Relaxed structures: Fm-3m GeTe(111) on R-3 ZnGeO3(0001)

4 cells of GeTe(111) on 3 of ZnGeO3(0001), with [1-10] along [10-10]; the film is strained by +2.3% and +2.3% in the plane and −1.9% along its normal. The learned potential PET-MAD placed the film on the substrate, for up to three pairs of terminations. DFT then relaxed up to 6 Å on each side of the interface, with the rest of the substrate held and the rest of the film rigid, and the same atoms of each slab alone.

The interface (52 Ge, 72 O, 28 Te and 24 Zn atoms), relaxed in r2SCAN+rVV10:
176
Lattice="0 8.6005 0 -7.4482 -4.3002 0 0 0 56" pbc="T T F"
Zn -4.964 -0.001 7.209
Zn -7.447 4.299 7.209
Zn -2.481 4.299 7.209
O -5.872 -1.62 7.489
O -3.107 0.025 7.486
O -5.917 1.595 7.485
O -0.952 1.595 7.485
O -3.389 2.681 7.489
O -5.59 4.325 7.486
O -0.625 4.325 7.486
O -3.434 5.895 7.485
O -0.906 6.981 7.489
Ge -2.483 -1.434 8.445
Ge -4.966 2.866 8.445
Ge -0.001 2.866 8.445
Ge -4.966 -2.868 8.603
Ge -2.483 1.432 8.603
Ge 0 5.733 8.603
O -6.582 -2.705 9.595
O -4.015 -1.551 9.597
O -6.782 -0.047 9.597
O -1.817 -0.047 9.597
O -4.099 1.595 9.595
O -6.498 2.75 9.597
O -1.532 2.75 9.597
O -4.3 4.253 9.597
O -1.616 5.896 9.595
Zn -4.965 -0.001 10.417
Zn -2.482 4.299 10.417
Zn 0.001 8.599 10.417
Zn -2.483 -1.433 11.311
Zn -4.965 2.867 11.311
Zn 0 2.867 11.311
O -5.615 -1.367 12.098
O -3.457 0.121 12.098
O -5.824 1.246 12.098
O -0.859 1.246 12.098
O -3.132 2.933 12.098
O -5.94 4.421 12.098
O -0.974 4.421 12.098
O -3.342 5.546 12.098
O -0.65 7.234 12.098
Ge -4.965 -2.867 13.007
Ge -2.483 1.433 13.007
Ge 0 5.734 13.007
Ge -4.965 0 13.304
Ge 0 0 13.304
Ge -2.483 4.3 13.304
O -6.474 -2.988 14.213
O -4.316 -1.5 14.213
O -6.589 0.187 14.213
O -1.624 0.187 14.213
O -3.991 1.313 14.213
O -6.798 2.8 14.213
O -1.833 2.8 14.213
O -4.107 4.487 14.213
O -1.509 5.613 14.213
Zn -2.483 -1.433 14.99
Zn -4.965 2.867 14.99
Zn 0 2.867 14.99
Zn -4.965 -2.867 15.917
Zn -2.483 1.433 15.917
Zn 0 5.734 15.917
O -5.94 -1.313 16.694
O -3.342 -0.187 16.694
O -5.615 1.5 16.694
O -0.65 1.5 16.694
O -3.457 2.988 16.694
O -5.824 4.113 16.694
O -0.859 4.113 16.694
O -3.132 5.8 16.694
O -0.974 7.288 16.694
Ge -4.965 0 17.603
Ge 0 0 17.603
Ge -2.483 4.3 17.603
Ge -2.483 -1.433 17.9
Ge -4.965 2.867 17.9
Ge 0 2.867 17.9
O -6.798 -2.933 18.808
O -4.107 -1.246 18.808
O -6.474 -0.121 18.808
O -1.509 -0.121 18.808
O -4.316 1.367 18.808
O -6.589 3.054 18.808
O -1.624 3.054 18.808
O -3.991 4.179 18.808
O -1.833 5.667 18.808
Zn -4.97 -2.857 19.567
Zn -2.478 1.429 19.565
Zn -0.002 5.726 19.575
Zn -4.963 -0.009 20.526
Zn -0.009 0.001 20.513
Zn -2.457 4.317 20.53
O -5.814 -1.624 21.252
O -3.158 0.058 21.316
O -5.935 1.579 21.289
O -0.96 1.561 21.265
O -3.348 2.671 21.272
O -5.587 4.363 21.283
O -0.626 4.363 21.268
O -3.418 5.855 21.347
O -0.851 7.01 21.361
Ge -4.953 2.873 22.136
Ge -7.423 -1.435 22.254
Ge -2.486 -1.432 22.347
Ge -2.47 1.432 22.441
Ge -4.944 -2.842 22.465
Ge -0.001 5.717 22.476
O -1.532 2.732 23.327
O -6.527 -2.7 23.352
O -4.032 -1.578 23.437
O -6.766 -0.034 23.358
O -1.879 -0.019 23.394
O -6.435 2.772 23.439
O -4.236 4.217 23.415
O -1.556 5.908 23.45
O -4.13 1.644 23.469
Zn -0.042 0.044 23.937
Zn -5.019 -0.128 24.243
Zn -2.273 4.298 24.205
Ge -4.817 2.915 24.981
Ge -0.776 1.005 26.028
Te -5.726 0.642 26.719
Te -2.126 3.258 26.73
Te -2.022 -1.124 27.035
Te -5.762 -3.318 27.123
Ge -3.528 0.765 28.401
Ge -6.855 -1.256 28.654
Ge -7.133 3.264 28.673
Ge -3.265 5.169 28.965
Te -4.543 -1.169 30.333
Te -0.735 0.947 30.404
Te -4.488 3.139 30.419
Te -0.827 5.239 30.387
Ge -5.755 0.95 32.056
Ge -2.031 3.1 32.056
Ge -5.755 5.25 32.056
Ge -2.031 7.401 32.056
Te -6.996 -1.2 33.74
Te -3.272 0.95 33.74
Te -6.996 3.1 33.74
Te -3.272 5.251 33.74
Ge -4.514 -1.2 35.424
Ge -0.789 0.95 35.424
Ge -4.514 3.1 35.424
Ge -0.789 5.25 35.424
Te -5.755 0.95 37.108
Te -2.031 3.1 37.108
Te -5.755 5.25 37.108
Te -2.031 7.401 37.108
Ge -6.996 -1.2 38.791
Ge -3.272 0.95 38.791
Ge -6.996 3.1 38.791
Ge -3.272 5.251 38.791
Te -4.514 -1.2 40.475
Te -0.789 0.95 40.475
Te -4.514 3.1 40.475
Te -0.789 5.25 40.475
Ge -5.755 0.95 42.159
Ge -2.031 3.1 42.159
Ge -5.755 5.25 42.159
Ge -2.031 7.401 42.159
Te -7.042 -1.273 43.812
Te -3.318 5.177 43.812
Te -3.268 0.959 43.903
Te -6.993 3.109 43.903
Ge -0.745 1.019 45.343
Ge -4.469 3.169 45.343
Ge -4.501 -1.161 45.877
Ge -0.777 5.289 45.877
Te -5.816 0.858 47.387
Te -2.037 3.113 47.403
Te -5.761 5.263 47.403
Te -2.092 7.308 47.387
Ge -7.007 -1.201 48.756
Ge -3.283 5.25 48.756

The strained slab of Fm-3m GeTe(111) alone (28 Ge and 28 Te atoms), relaxed in r2SCAN+rVV10:
56
Lattice="0 8.6005 0 -7.4482 -4.3002 0 0 0 38.4" pbc="T T F"
Ge -0.804 0.89 7.7
Ge -4.528 3.04 7.7
Te -5.707 0.992 9.011
Te -2.046 3.052 9.013
Te -5.77 5.202 9.013
Te -1.983 7.443 9.011
Ge -3.304 0.859 10.522
Ge -7.027 3.009 10.522
Ge -7.023 -1.337 11.014
Ge -3.299 5.113 11.014
Te -4.526 -1.265 12.431
Te -0.801 5.186 12.431
Te -0.76 0.948 12.513
Te -4.484 3.098 12.513
Ge -5.752 0.896 14.146
Ge -2.028 3.046 14.146
Ge -5.752 5.196 14.146
Ge -2.028 7.346 14.146
Te -6.993 -1.255 15.83
Te -3.269 0.896 15.83
Te -6.993 3.046 15.83
Te -3.269 5.196 15.83
Ge -4.51 -1.255 17.514
Ge -0.786 0.895 17.514
Ge -4.51 3.046 17.514
Ge -0.786 5.196 17.514
Te -5.752 0.896 19.197
Te -2.028 3.046 19.197
Te -5.752 5.196 19.197
Te -2.028 7.346 19.197
Ge -6.993 -1.255 20.881
Ge -3.269 0.896 20.881
Ge -6.993 3.046 20.881
Ge -3.269 5.196 20.881
Te -4.51 -1.255 22.565
Te -0.786 0.895 22.565
Te -4.51 3.046 22.565
Te -0.786 5.196 22.565
Ge -5.752 0.896 24.249
Ge -2.028 3.046 24.249
Ge -5.752 5.196 24.249
Ge -2.028 7.346 24.249
Te -7.039 -1.328 25.902
Te -3.315 5.123 25.902
Te -3.265 0.904 25.992
Te -6.989 3.054 25.992
Ge -0.742 0.964 27.433
Ge -4.466 3.114 27.433
Ge -4.498 -1.216 27.967
Ge -0.774 5.234 27.967
Te -5.813 0.803 29.477
Te -2.033 3.058 29.492
Te -5.757 5.208 29.492
Te -2.089 7.253 29.477
Ge -7.004 -1.256 30.846
Ge -3.28 5.195 30.846
